Relaxed structures: I4/mmm KrF2(112) on Fm-3m NaF(100)

3 cells of KrF2(112) on 7 of NaF(100), with [3-1-1] along [01-3]; the film is strained by +3.3% and −4.6% in the plane and +1.8% along its normal. The learned potential PET-MAD placed the film on the substrate, for up to three pairs of terminations. DFT then relaxed up to 6 Å on each side of the interface, with the rest of the substrate held and the rest of the film rigid, and the same atoms of each slab alone.

The interface (110 F, 27 Kr and 56 Na atoms), relaxed in r2SCAN+rVV10:
193
Lattice="3.2144 6.4288 0 -9.6432 3.2144 0 0 0 53.76" pbc="T T F"
Na -1.607 1.605 7.449
F -6.427 3.213 7.413
F -3.212 3.213 7.413
F 0.002 3.213 7.413
Na -8.035 4.819 7.449
Na -4.821 4.819 7.449
Na -1.607 4.819 7.449
Na 1.608 4.819 7.449
F -6.427 6.427 7.413
F -3.212 6.427 7.413
F 0.002 6.427 7.413
Na -4.821 8.033 7.449
Na -1.607 8.033 7.449
F -6.427 9.641 7.413
F -4.814 1.611 9.729
F -1.6 1.611 9.729
Na -9.637 3.217 9.723
Na -6.423 3.217 9.723
Na -3.209 3.217 9.723
Na 0.006 3.217 9.723
F -8.028 4.825 9.729
F -4.814 4.825 9.729
F -1.6 4.825 9.729
F 1.615 4.825 9.729
Na -6.423 6.432 9.723
Na -3.209 6.432 9.723
Na 0.006 6.432 9.723
F -4.814 8.04 9.729
F 0 0 12.017
Na -4.822 1.607 12.017
Na -1.607 1.607 12.017
F -6.429 3.214 12.017
F -3.214 3.214 12.017
F 0 3.214 12.017
Na -8.036 4.822 12.017
Na -4.822 4.822 12.017
Na -1.607 4.822 12.017
Na 1.607 4.822 12.017
F -6.429 6.429 12.017
F -3.214 6.429 12.017
F 0 6.429 12.017
Na -4.822 8.036 12.017
Na 0 0 14.29
F -4.822 1.607 14.29
F -1.607 1.607 14.29
Na -6.429 3.214 14.29
Na -3.214 3.214 14.29
Na 0 3.214 14.29
F -8.036 4.822 14.29
F -4.822 4.822 14.29
F -1.607 4.822 14.29
F 1.607 4.822 14.29
Na -6.429 6.429 14.29
Na -3.214 6.429 14.29
Na 0 6.429 14.29
F -4.822 8.036 14.29
F 0 0 16.563
Na -4.822 1.607 16.563
Na -1.607 1.607 16.563
F -6.429 3.214 16.563
F -3.214 3.214 16.563
F 0 3.214 16.563
Na -8.036 4.822 16.563
Na -4.822 4.822 16.563
Na -1.607 4.822 16.563
Na 1.607 4.822 16.563
F -6.429 6.429 16.563
F -3.214 6.429 16.563
F 0 6.429 16.563
Na -4.822 8.036 16.563
F -4.826 1.612 18.849
Na -3.217 3.22 18.845
F -1.609 4.827 18.849
Na -0.002 0.003 18.871
F -1.607 1.61 18.858
Na -6.436 3.22 18.863
Na 0.001 3.218 18.858
F -8.039 4.825 18.872
F -4.828 4.827 18.86
F 1.608 4.825 18.869
Na -6.434 6.433 18.871
Na -3.221 6.435 18.854
Na 0 6.432 18.85
F -4.828 8.041 18.874
Na -4.828 1.623 21.126
F -3.22 3.227 21.122
Na -1.613 4.827 21.128
F -3.219 6.443 21.145
F -0.005 6.431 21.136
F -0.011 0.006 21.191
Na -1.616 1.612 21.15
F -6.438 3.23 21.168
F -0.004 3.217 21.155
Na -8.045 4.825 21.183
Na -4.828 4.838 21.154
Na 1.605 4.825 21.179
F -6.439 6.436 21.192
Na -4.832 8.048 21.189
F -4.807 1.646 23.396
F -1.664 1.623 23.45
Na -3.223 3.239 23.386
Na -0.026 3.21 23.429
F -1.607 4.812 23.41
Na -0.037 6.431 23.394
Na -3.191 6.458 23.422
Na -0.037 0.012 23.517
Na -6.426 3.243 23.458
F -8.069 4.829 23.51
F -4.795 4.846 23.452
F 1.572 4.824 23.514
Na -6.429 6.434 23.51
F -4.819 8.054 23.511
F -2.246 6.659 25.626
F -6.255 5.439 25.797
F -0.58 0.625 25.913
Kr 1.023 7.057 26.921
Kr -7.674 5.156 27.025
Kr -3.504 6.241 26.982
F -3.812 3.302 27.88
F 0.383 4.357 27.888
F -4.912 8.684 27.924
F -0.543 6.984 28.003
F 0.578 1.648 28.305
F -4.796 5.872 28.352
Kr -5.222 3.002 29.119
Kr -1.006 4.08 29.151
Kr -6.322 8.386 29.156
F -1.445 1.216 30.014
F -6.736 5.499 30.081
F -2.451 6.567 30.073
F -6.646 2.71 30.354
F -2.411 3.792 30.404
F 1.894 4.859 30.378
Kr -8.116 5.201 31.346
Kr -3.834 6.274 31.344
Kr 0.424 7.338 31.319
F -4.496 3.379 32.103
F -0.21 4.45 32.103
F -5.567 8.736 32.103
F 0.16 1.682 32.632
F -5.197 5.968 32.632
F -0.911 7.039 32.632
Kr -5.796 3.031 33.449
Kr -1.51 4.103 33.449
Kr -6.867 8.389 33.449
F -2.1 1.165 34.275
F -7.457 5.451 34.275
F -3.171 6.523 34.275
F -7.087 2.683 34.805
F -2.801 3.754 34.805
F 1.485 4.826 34.805
Kr 0.886 1.889 35.622
Kr -4.471 6.175 35.622
Kr -0.185 7.247 35.622
F -5.061 3.238 36.448
F -0.775 4.309 36.448
F -6.132 8.595 36.448
F -0.405 1.541 36.977
F -5.762 5.827 36.977
F -1.476 6.898 36.977
Kr -6.36 2.89 37.795
Kr -2.075 3.962 37.795
Kr 2.211 5.033 37.795
F -2.665 1.024 38.621
F -8.022 5.31 38.621
F -3.736 6.381 38.621
F -3.366 3.613 39.15
F 0.92 4.685 39.15
F -4.437 8.97 39.15
Kr 0.454 1.837 40.102
Kr -4.903 6.123 40.102
Kr -0.617 7.194 40.102
F -5.505 3.197 40.983
F -1.219 4.268 40.983
F -6.576 8.554 40.983
F -0.708 1.578 41.597
F -6.065 5.864 41.597
F -1.779 6.936 41.597
Kr -6.868 2.894 42.279
Kr -2.582 3.966 42.279
Kr 1.704 5.037 42.279
F -2.678 1.143 43.554
F -3.95 3.662 43.588
F 0.336 4.734 43.588
F -8.035 5.428 43.554
F -3.75 6.5 43.554
F -5.021 9.019 43.588
Kr 0.196 1.901 44.805
Kr -5.162 6.186 44.805
Kr -0.876 7.258 44.805
F -1.193 1.577 46.049
F -6.55 5.863 46.049
F -2.264 6.935 46.049

The strained slab of I4/mmm KrF2(112) alone (54 F and 27 Kr atoms), relaxed in r2SCAN+rVV10:
81
Lattice="3.2144 6.4288 0 -9.6432 3.2144 0 0 0 34.56" pbc="T T F"
F -0.798 1.182 7.486
F -6.152 5.469 7.483
F -1.87 6.546 7.476
Kr -2.192 0.884 8.724
Kr -7.547 5.181 8.722
Kr -3.267 6.253 8.71
F -4.857 8.7 9.538
F -3.76 3.328 9.56
F 0.535 4.41 9.557
F 0.706 1.666 9.999
F -4.66 5.961 9.987
F -0.368 7.022 10.003
Kr -5.154 3.038 10.815
Kr -0.861 4.111 10.806
Kr -6.256 8.412 10.79
F -1.242 1.247 11.768
F -6.595 5.529 11.769
F -2.315 6.607 11.77
F -6.572 2.732 12.046
F -2.283 3.813 12.035
F 1.969 4.892 12.02
Kr -2.64 0.94 13.027
Kr -7.996 5.232 13.027
Kr -3.717 6.303 13.025
F -4.383 3.405 13.779
F -0.097 4.477 13.779
F -5.455 8.762 13.779
F 0.273 1.708 14.308
F -5.084 5.994 14.308
F -0.798 7.066 14.308
Kr -5.683 3.058 15.126
Kr -1.397 4.129 15.126
Kr -6.754 8.415 15.126
F -1.987 1.192 15.952
F -7.344 5.478 15.952
F -3.059 6.549 15.952
F -6.974 2.709 16.481
F -2.688 3.781 16.481
F 1.598 4.852 16.481
Kr -8.644 5.13 17.298
Kr -4.358 6.202 17.298
Kr -0.072 7.273 17.298
F -4.948 3.264 18.125
F -0.662 4.335 18.125
F -6.02 8.621 18.125
F -0.292 1.567 18.654
F -5.649 5.853 18.654
F -1.363 6.925 18.654
Kr -6.248 2.917 19.471
Kr -1.962 3.988 19.471
Kr 2.324 5.06 19.471
F -2.552 1.05 20.297
F -7.909 5.336 20.297
F -3.623 6.408 20.297
F -7.539 2.568 20.827
F -3.253 3.639 20.827
F 1.033 4.711 20.827
Kr 0.567 1.863 21.779
Kr -4.79 6.149 21.779
Kr -0.504 7.221 21.779
F -5.392 3.223 22.659
F -1.106 4.295 22.659
F -6.463 8.581 22.659
F -0.595 1.605 23.273
F -5.952 5.89 23.273
F -1.666 6.962 23.273
Kr -6.755 2.921 23.956
Kr -2.469 3.992 23.956
Kr 1.817 5.064 23.956
F -2.565 1.169 25.231
F -7.923 5.455 25.231
F -3.637 6.526 25.231
F -3.837 3.688 25.265
F 0.449 4.76 25.265
F -4.909 9.046 25.265
Kr 0.309 1.927 26.482
Kr -5.049 6.213 26.482
Kr -0.763 7.284 26.482
F -1.08 1.604 27.725
F -6.437 5.89 27.725
F -2.152 6.961 27.725
